Relaxed surfaces of Cs2AgAu (Fm-3m)

Miller indices refer to the conventional cell with roughly a = 8.7 Å. A slab's termination, or an adsorbate's site, needn't be the most stable one. Unless it was free, the lattice is the bulk crystal's, which may come from another functional.

A (110) slab (5 Ag, 5 Au and 10 Cs atoms), relaxed in r2SCAN:
20
Lattice="6.149 0 0 0 8.696 0 0 0 28.678" pbc="T T F"
Ag 0 0 8.169
Cs 3.075 2.214 8.155
Cs 3.075 6.482 8.155
Au 0 4.348 8.444
Au 3.075 0 11.183
Ag 3.075 4.348 11.205
Cs 0 2.149 11.286
Cs 0 6.547 11.286
Ag 0 0 14.339
Cs 3.075 2.181 14.339
Au 0 4.348 14.339
Cs 3.075 6.515 14.339
Cs 0 2.149 17.392
Cs 0 6.547 17.392
Au 3.075 0 17.495
Ag 3.075 4.348 17.473
Au 0 4.348 20.234
Ag 0 0 20.509
Cs 3.075 2.214 20.523
Cs 3.075 6.482 20.523

A (321) slab (9 Ag, 9 Au and 18 Cs atoms), relaxed in r2SCAN with the first 12 atoms held:
36
Lattice="10.6504 0 0 3.5501 13.2834 0 0 0 25.6764" pbc="T T F"
Cs 1.775 2.372 11.676
Ag 10.65 5.693 11.676
Cs 8.875 9.014 11.676
Au 7.1 12.335 11.676
Au 8.875 1.898 12.838
Cs 7.1 5.218 12.838
Ag 5.325 8.539 12.838
Cs 3.55 11.86 12.838
Cs 5.325 1.423 14
Au 3.55 4.744 14
Cs 12.425 8.065 14
Ag 10.65 11.386 14
Cs 3.247 0.993 8.045
Cs 10.461 7.499 8.201
Ag 8.559 10.84 8.175
Au 1.394 4.242 8.623
Ag 10.627 0.031 9.336
Cs 8.771 3.366 9.361
Cs 5.266 9.953 9.363
Au 7.185 6.71 9.549
Ag 5.37 2.657 10.521
Cs 3.686 6.047 10.537
Cs 10.721 12.612 10.509
Au 12.508 9.285 10.613
Au 8.793 7.794 15.063
Cs 6.964 11.031 15.139
Ag 1.73 1.139 15.156
Cs 10.579 4.467 15.167
Au 3.466 10.369 16.128
Cs 8.98 0.43 16.315
Ag 7.124 3.764 16.34
Cs 5.384 7.126 16.314
Au 9.256 12.837 17.054
Ag 2.092 6.239 17.501
Cs 10.84 9.58 17.475
Cs 3.853 2.802 17.631

A (211) slab (7 Ag, 7 Au and 14 Cs atoms), relaxed in r2SCAN:
28
Lattice="6.149 0 0 0 15.062 0 0 0 27.0304" pbc="T T F"
Cs 3.075 0.609 8.13
Cs 3.075 8.262 8.076
Ag 3.075 4.465 8.238
Au 3.075 11.869 8.816
Cs 0 3.911 9.96
Cs 0 11.425 10.041
Ag 0 0.153 10.071
Au 0 7.693 10.051
Ag 3.075 10.091 11.277
Au 3.075 2.471 11.497
Cs 3.075 6.281 11.79
Cs 3.075 13.864 11.936
Ag 0 5.021 13.515
Cs 0 8.787 13.477
Au 0 12.552 13.515
Cs 0 1.254 13.553
Cs 3.075 11.239 15.095
Cs 3.075 3.761 15.24
Au 3.075 7.57 15.533
Ag 3.075 15.012 15.754
Au 0 2.348 16.979
Ag 0 9.888 16.959
Cs 0 13.678 16.99
Cs 0 6.13 17.071
Au 3.075 13.234 18.214
Ag 3.075 5.576 18.793
Cs 3.075 9.432 18.9
Cs 3.075 1.779 18.954

A (331) slab (14 Ag, 14 Au and 28 Cs atoms), relaxed in r2SCAN:
56
Lattice="12.298 0 0 3.0745 13.4015 0 0 0 30.345" pbc="T T F"
Ag 3.075 13.366 8.093
Cs 6.012 11.477 8.698
Cs 12.431 11.471 8.692
Au 9.227 9.494 9.348
Au 3.065 9.301 9.503
Cs 12.307 7.126 9.597
Cs 6.142 7.17 9.601
Ag 3.103 4.987 10.186
Ag 9.198 4.984 10.183
Cs 12.306 2.696 10.472
Cs 6.145 2.767 10.614
Au 3.193 0.606 11.366
Au 9.106 0.614 11.36
Cs 3.07 12.075 11.738
Cs 9.228 11.94 11.907
Ag 6.098 9.925 12.092
Ag 12.352 9.906 12.075
Cs 3.076 7.718 12.722
Cs 9.224 7.758 12.663
Au 6.169 5.593 13.039
Au 12.28 5.607 13.036
Cs 3.054 3.549 13.665
Cs 9.244 3.54 13.662
Ag 12.301 1.449 14.14
Ag 6.146 1.475 14.102
Cs 6.152 12.714 14.773
Cs 12.295 12.712 14.772
Au 3.076 10.619 15.108
Au 9.222 10.541 15.237
Cs 6.146 8.446 15.572
Cs 12.301 8.448 15.573
Ag 3.077 6.284 16.243
Ag 9.22 6.31 16.205
Cs 6.17 4.209 16.68
Cs 12.277 4.219 16.683
Au 3.055 2.166 17.306
Au 9.242 2.152 17.309
Cs 6.148 0.041 17.623
Cs -0.001 0.001 17.682
Ag 6.2 11.235 18.253
Ag 12.244 11.254 18.27
Cs 3.07 9.22 18.438
Cs 9.228 9.085 18.607
Au 12.415 7.145 18.985
Au 6.03 7.153 18.979
Cs 3.079 4.992 19.731
Cs 9.216 5.063 19.873
Ag 6.121 2.772 20.159
Ag 12.323 2.775 20.162
Cs 3.081 0.589 20.744
Cs 9.214 0.633 20.748
Au 9.233 11.859 20.842
Au 3.071 11.666 20.997
Cs 6.286 9.684 21.647
Cs 12.165 9.689 21.653
Ag 9.223 7.795 22.252
